Relaxed structures from a DFT study of one Zr atom on free-standing pristine monolayer h-BN

They can include metastable forms and reference structures, such as a clean host or a free molecule. Learned potentials proposed many of the starting structures, and made any amorphous part.

A slab (B36N36Zr, net moment 2 μB), relaxed in r2SCAN+rVV10:
73
Lattice="14.9964 0 0 -7.4982 12.9873 0 0 0 14" pbc="T T F"
N 3.745 0.704 5.891
N 6.234 0.711 5.894
N 8.73 0.711 5.899
N 11.225 0.711 5.9
N 13.714 0.704 5.897
B 4.988 1.43 5.906
B 7.482 1.433 5.905
B 9.977 1.433 5.908
B 12.471 1.43 5.912
N 4.982 2.876 5.934
N 7.481 2.877 5.92
N 9.978 2.877 5.923
N 12.477 2.876 5.941
B 6.233 3.599 5.932
B 8.73 3.599 5.928
B 11.226 3.599 5.937
N -1.269 5.043 5.939
N 3.731 5.043 5.935
N 6.231 5.041 5.937
N 8.73 5.041 5.938
N 11.228 5.041 5.942
N 1.231 5.057 5.895
B -2.52 5.764 5.936
B -0.02 5.77 5.91
B 2.482 5.771 5.908
B 4.982 5.764 5.932
B 7.48 5.763 5.938
B 9.979 5.763 5.94
N -2.518 7.206 5.921
N -0.02 7.21 5.896
N 2.482 7.21 5.895
N 4.981 7.206 5.919
N 7.48 7.205 5.937
N 9.979 7.205 5.937
B -3.768 7.926 5.927
B -1.269 7.929 5.905
B 1.231 7.93 5.891
B 3.732 7.929 5.905
B 6.231 7.927 5.926
B 8.729 7.926 5.939
N -3.767 9.369 5.919
N -1.268 9.37 5.896
N 1.231 9.371 5.885
N 3.73 9.37 5.898
N 6.23 9.369 5.921
N 8.73 9.369 5.939
B -5.017 10.089 5.933
B -2.517 10.089 5.904
B -0.018 10.092 5.888
B 2.481 10.092 5.889
B 4.979 10.089 5.907
B 7.479 10.089 5.934
N -5.016 11.533 5.935
N -2.515 11.531 5.893
N -0.018 11.534 5.884
N 2.48 11.534 5.887
N 4.977 11.531 5.899
N 7.478 11.533 5.937
B -3.761 12.251 5.906
B -1.266 12.255 5.889
B 1.231 12.256 5.889
B 3.728 12.255 5.894
B 6.224 12.251 5.911
N 1.231 0.711 5.978
B -0.039 1.421 5.966
B 2.502 1.421 5.964
N -0.019 2.877 5.981
N 2.482 2.877 5.979
B -1.279 3.604 5.963
B 1.231 3.622 5.966
B 3.742 3.604 5.958
B -6.267 12.243 5.96
Zr 1.231 2.156 8.116

A slab (B36N36Zr, net moment 2 μB), relaxed in r2SCAN+rVV10:
73
Lattice="14.9964 0 0 -7.4982 12.9873 0 0 0 14" pbc="T T F"
N 6.232 0.731 5.942
N 8.73 0.732 5.92
N 11.228 0.732 5.916
N 13.726 0.731 5.935
B 7.483 1.454 5.936
B 9.979 1.454 5.924
B 12.476 1.454 5.93
N -0.019 2.898 5.937
N 2.481 2.912 5.898
N 4.981 2.898 5.94
N 7.48 2.896 5.94
N 9.979 2.896 5.935
N 12.478 2.896 5.936
B -1.27 3.619 5.932
B 1.23 3.626 5.909
B 3.732 3.626 5.91
B 6.232 3.619 5.934
B 8.73 3.618 5.938
B 11.228 3.618 5.937
N -1.269 5.061 5.919
N 1.23 5.065 5.894
N 3.732 5.065 5.894
N 6.231 5.061 5.918
N 8.73 5.061 5.935
N 11.229 5.061 5.935
B -2.518 5.782 5.926
B -0.02 5.784 5.904
B 2.481 5.785 5.888
B 4.982 5.784 5.902
B 7.481 5.782 5.924
B 9.979 5.781 5.938
N -2.518 7.224 5.921
N -0.018 7.225 5.896
N 2.481 7.226 5.88
N 4.98 7.225 5.891
N 7.48 7.224 5.917
N 9.979 7.225 5.939
B -3.767 7.944 5.936
B -1.267 7.945 5.906
B 1.232 7.947 5.885
B 3.731 7.947 5.882
B 6.229 7.945 5.901
B 8.729 7.944 5.933
N -3.766 9.388 5.941
N -1.265 9.387 5.899
N 1.232 9.389 5.883
N 3.73 9.389 5.879
N 6.227 9.387 5.891
N 8.728 9.388 5.938
B -2.511 10.106 5.914
B -0.016 10.11 5.892
B 2.481 10.111 5.884
B 4.978 10.11 5.885
B 7.474 10.106 5.908
N -2.504 11.546 5.902
N 7.466 11.546 5.895
N -0.014 11.553 5.898
N 2.481 11.554 5.893
N 4.976 11.553 5.891
B -1.26 12.273 5.914
B 1.234 12.276 5.905
B 3.729 12.276 5.901
B 6.222 12.273 5.906
N 1.231 0.732 5.984
N 3.731 0.732 5.987
B -0.03 1.46 5.961
B 2.481 1.477 5.972
B 4.991 1.459 5.966
B -5.017 10.098 5.964
N -5.017 11.554 5.986
B -6.288 12.264 5.969
B -3.747 12.264 5.974
Zr 2.475 0.009 8.121

A slab (B36N36Zr, net moment 2 μB), relaxed in r2SCAN+rVV10:
73
Lattice="14.9964 0 0 -7.4982 12.9873 0 0 0 14" pbc="T T F"
N 3.759 0.736 5.939
N 6.257 0.737 5.919
N 8.754 0.737 5.918
N 11.253 0.736 5.935
B 5.009 1.459 5.935
B 7.506 1.459 5.925
B 10.002 1.459 5.932
N 0.007 2.917 5.899
N 2.507 2.903 5.941
N 5.007 2.901 5.941
N 7.506 2.901 5.936
N 10.004 2.901 5.939
N 12.504 2.903 5.939
B -1.244 3.631 5.912
B 1.259 3.631 5.913
B 3.759 3.624 5.936
B 6.256 3.623 5.939
B 8.755 3.623 5.938
B 11.253 3.624 5.934
N -1.244 5.07 5.899
N 1.258 5.07 5.899
N 3.757 5.066 5.922
N 6.256 5.065 5.937
N 8.755 5.066 5.936
N 11.254 5.066 5.921
B -2.493 5.789 5.907
B 0.007 5.79 5.893
B 2.508 5.789 5.907
B 5.007 5.787 5.926
B 7.506 5.786 5.938
B 10.004 5.787 5.926
N -2.492 7.23 5.897
N 0.007 7.231 5.885
N 2.506 7.23 5.896
N 5.006 7.229 5.918
N 7.506 7.23 5.937
N 10.005 7.229 5.919
B -3.741 7.95 5.905
B 3.755 7.95 5.903
B 6.255 7.949 5.931
B 8.756 7.949 5.932
B -1.242 7.952 5.888
B 1.257 7.952 5.887
N -3.739 9.391 5.895
N -1.241 9.394 5.884
N 1.256 9.394 5.882
N 3.753 9.391 5.892
N 6.254 9.393 5.934
N 8.757 9.393 5.935
B -4.985 10.111 5.908
B -2.49 10.115 5.89
B 0.007 10.116 5.886
B 2.504 10.115 5.887
B 5 10.111 5.905
N -4.977 11.551 5.895
N -2.488 11.558 5.895
N 0.007 11.559 5.894
N 2.502 11.558 5.892
N 4.992 11.551 5.891
B -3.734 12.278 5.909
B -1.24 12.281 5.904
B 1.255 12.281 5.902
B 3.749 12.278 5.906
N 1.258 0.737 5.983
N 13.753 0.737 5.981
B 0.007 1.482 5.969
B 2.518 1.464 5.964
B 12.493 1.464 5.961
B 7.505 10.103 5.959
N 7.506 11.559 5.98
B -6.22 12.269 5.968
B 6.235 12.269 5.967
Zr 0.003 0.013 8.118

A slab (B36N36Zr, net moment 2 μB), relaxed in r2SCAN+rVV10:
73
Lattice="14.9964 0 0 -7.4982 12.9873 0 0 0 14" pbc="T T F"
N -2.482 7.209 5.648
N 10.008 7.181 5.597
B -3.734 7.914 5.598
B 8.755 7.887 5.646
N -3.72 9.357 5.622
B 9.995 5.742 5.72
N 7.497 7.173 5.747
N 8.771 9.327 5.666
B -4.972 10.061 5.69
N 8.744 5.017 5.834
N 11.246 5.04 5.795
B 7.489 5.73 5.847
B -2.501 5.774 5.778
B -1.228 7.931 5.752
N -1.219 9.376 5.786
B -2.474 10.09 5.755
N 0.022 7.217 5.87
B 6.248 7.891 5.856
N 6.26 9.336 5.917
B 7.531 10.016 5.884
B 0.029 10.098 5.945
N -4.957 11.488 5.881
N -2.473 11.529 5.904
B 8.743 3.582 6.019
N 6.238 5.014 6.002
N -1.259 5.085 5.983
B 4.984 5.727 6.041
B 0.007 5.779 6.016
N 2.511 7.2 6.012
N 4.998 7.175 5.957
B 1.272 7.937 5.953
B 3.761 7.917 6.002
N 1.283 9.384 5.994
B -3.727 12.239 6.009
B -1.225 12.25 6.033
N 6.253 0.7 6.133
N 7.489 2.863 6.102
B 6.228 3.573 6.111
B 11.233 3.627 6.099
B 2.498 5.755 6.122
N 3.773 9.366 6.062
B 2.535 10.108 6.117
B 5.025 10.077 6.106
N 0.034 11.537 6.056
N 8.77 0.712 6.241
B 4.986 1.41 6.209
B 7.507 1.423 6.159
N 4.973 2.854 6.245
N 9.996 2.878 6.155
N 1.247 5.05 6.205
N 3.733 5.008 6.187
N 7.566 11.416 6.204
B 1.285 12.258 6.208
N 3.737 0.682 6.254
B 3.704 3.558 6.331
N 2.552 11.553 6.282
B -6.167 12.152 6.265
B 10.021 1.44 6.356
N 5.051 11.507 6.412
N 12.454 2.979 6.465
B -1.305 3.735 6.463
B 3.804 12.283 6.505
B 2.464 1.354 6.585
N 2.444 2.839 6.577
B 1.218 3.649 6.601
N 11.269 0.749 6.681
B 6.358 12.033 6.7
N 1.334 0.478 6.84
N -0.089 3.158 6.98
B 12.378 1.652 7.072
B -0.37 2.124 7.896
N 13.398 1.416 8.055
Zr -0.044 0.094 8.403

A slab (B36N36Zr, net moment 2 μB), relaxed in r2SCAN+rVV10:
73
Lattice="14.9964 0 0 -7.4982 12.9873 0 0 0 14" pbc="T T F"
Zr -1.249 2.169 5.889
N 13.745 0.721 8.024
B 0.02 1.431 8.037
B 12.475 1.432 8.037
N -0.001 2.887 8.025
N 12.495 2.887 8.025
B -1.251 3.632 8.039
B 1.26 3.615 8.042
B 11.235 3.615 8.042
B 6.247 12.253 8.041
N 1.263 0.714 8.108
N 3.752 0.721 8.103
N 6.247 0.722 8.1
N 8.742 0.721 8.102
N 11.232 0.714 8.107
B 2.506 1.441 8.092
B 5 1.444 8.092
B 7.495 1.444 8.092
B 9.989 1.441 8.092
N 2.5 2.886 8.065
N 4.998 2.887 8.077
N 7.496 2.887 8.077
N 9.994 2.886 8.064
B 3.751 3.609 8.065
B 6.247 3.609 8.07
B 8.744 3.609 8.065
N -1.251 5.068 8.11
N 1.249 5.053 8.065
N 3.748 5.051 8.058
N 6.247 5.051 8.058
N 8.746 5.051 8.058
N 11.245 5.053 8.065
B -2.502 5.781 8.093
B 0 5.781 8.093
B 2.5 5.775 8.065
B 4.998 5.773 8.057
B 7.496 5.773 8.057
B 9.994 5.775 8.065
N -2.502 7.22 8.104
N 0 7.22 8.103
N 2.499 7.216 8.077
N 4.998 7.216 8.058
N 7.497 7.216 8.058
N 9.996 7.216 8.077
B -3.752 7.939 8.092
B -1.251 7.94 8.107
B 1.25 7.939 8.092
B 3.748 7.937 8.069
B 6.247 7.936 8.057
B 8.746 7.937 8.07
N -3.75 9.38 8.1
N -1.251 9.381 8.111
N 1.248 9.38 8.099
N 3.748 9.379 8.077
N 6.247 9.38 8.058
N 8.747 9.379 8.077
B -4.999 10.1 8.092
B -2.5 10.102 8.108
B -0.002 10.102 8.108
B 2.497 10.1 8.091
B 4.997 10.099 8.064
B 7.498 10.099 8.064
N -4.997 11.542 8.103
N -2.5 11.544 8.111
N -0.002 11.544 8.111
N 2.495 11.542 8.102
N 4.996 11.543 8.064
N 7.499 11.543 8.064
B -6.243 12.261 8.092
B -3.748 12.265 8.107
B -1.251 12.266 8.108
B 1.246 12.265 8.106
B 3.742 12.261 8.091
